Relaxed structures from a DFT study of a free-standing (11-20) film of 10 cation layers cut from wurtzite (P63mc) AlN; in-plane lattice relaxed, with areas as cut, bare

They can include metastable forms, forms that only their symmetry keeps from distorting, and reference structures, such as a clean host or a free molecule. Many lattices were held, and may come from another functional. Learned potentials proposed many of the starting structures, and made any amorphous part.

A film (20 Al and 20 N atoms), relaxed in r2SCAN+rVV10 with the lattice free:
40
Lattice="4.9832 0 0 0 5.3875 0 0 0 27.9" pbc="T T F"
N 1.864 1.782 6.996
N 4.356 3.574 6.996
Al 0.097 1.942 7.168
Al 2.588 3.414 7.168
Al 2.485 0.869 8.48
N 4.384 0.881 8.522
N 1.892 4.475 8.522
Al 4.977 4.487 8.48
Al 0.004 1.785 10.09
N 1.907 1.773 10.073
Al 2.496 3.571 10.09
N 4.399 3.583 10.073
Al 2.496 0.881 11.623
N 4.396 0.881 11.629
Al 0.005 4.476 11.623
N 1.904 4.475 11.629
Al 0.006 1.782 13.177
N 1.906 1.781 13.175
Al 2.498 3.574 13.177
N 4.397 3.575 13.175
Al 2.498 0.88 14.723
N 4.397 0.881 14.725
Al 0.006 4.476 14.723
N 1.906 4.475 14.725
Al 0.005 1.782 16.277
N 1.905 1.782 16.271
Al 2.496 3.574 16.277
N 4.396 3.575 16.271
Al 2.496 0.877 17.81
N 4.399 0.89 17.827
Al 0.004 4.479 17.81
N 1.907 4.467 17.827
N 1.892 1.781 19.378
Al 4.977 1.794 19.42
Al 2.486 3.563 19.42
N 4.384 3.575 19.378
Al 2.589 0.72 20.732
Al 0.097 4.636 20.732
N 4.356 0.88 20.904
N 1.865 4.476 20.904
